Relaxed point defects in Dy2Se3 (Fddd)

Each is one defect in a periodic cell, named by the atoms that it adds and removes. Nearby atoms may have rearranged, and its site needn't be the most stable one. Unless it was free, the lattice is the bulk crystal's, which may come from another functional.

One Se vacancy (Dy24Se35, net moment 1 μB), relaxed in r2SCAN:
59
Lattice="-11.4919 0 0 5.7459 0 12.225 -11.4919 12.3207 -12.225" pbc="T T T"
Se -15.801 11.236 -9.169
Dy -18.671 11.298 -9.234
Se -10.055 11.419 -9.169
Dy -12.932 11.298 -9.103
Se -12.958 9.186 -7.19
Se -18.643 9.315 -7.192
Dy -15.8 9.248 -7.113
Dy -12.93 7.199 -5.11
Dy -18.659 11.286 -5.105
Se -10.083 7.132 -5.026
Se -15.769 7.253 -5.046
Se -15.827 11.238 -5.039
Se -10.025 11.355 -5.024
Se -7.182 5.067 -3.056
Dy -4.306 5.138 -3.138
Se -12.928 5.216 -3.056
Se -12.928 9.176 -3.056
Dy -10.057 9.234 -3.105
Se -7.182 9.312 -3.056
Dy -10.059 5.138 -2.974
Dy -15.799 9.234 -3.007
Se -10.034 3.014 -1.054
Se -4.348 3.162 -1.074
Se -4.282 7.132 -1.087
Se -10.087 7.253 -1.066
Se -10.03 11.238 -1.074
Se -15.832 11.355 -1.089
Dy -7.189 3.091 -1
Dy -12.926 7.199 -1.003
Dy -7.198 11.286 -1.008
Dy -10.059 0.946 0.907
Dy -4.328 5.184 0.965
Dy -10.057 9.248 1.001
Se -1.381 0.978 1.071
Se -7.26 1.142 1.119
Se -7.175 5.042 1.12
Se -12.966 5.192 1.077
Se -12.899 9.186 1.078
Se -7.214 9.315 1.079
Dy -1.563 3.085 2.947
Dy -7.185 7.202 2.991
Se -4.309 3.16 3.056
Se -4.309 7.122 3.056
Dy -12.926 7.202 3.121
Se -10.055 7.261 3.056
Dy -7.056 3.085 3.166
Se -7.238 0.978 5.042
Se -1.359 1.142 4.993
Se -1.444 5.042 4.992
Se -7.145 5.192 5.036
Dy -4.291 5.184 5.147
Dy 1.44 0.946 5.206
Dy -1.43 3.091 7.113
Se 1.415 3.014 7.167
Se -4.271 3.162 7.187
Dy -4.312 1.043 9.078
Se -7.182 0.953 9.169
Se -1.436 1.111 9.169
Dy 1.439 1.043 9.259
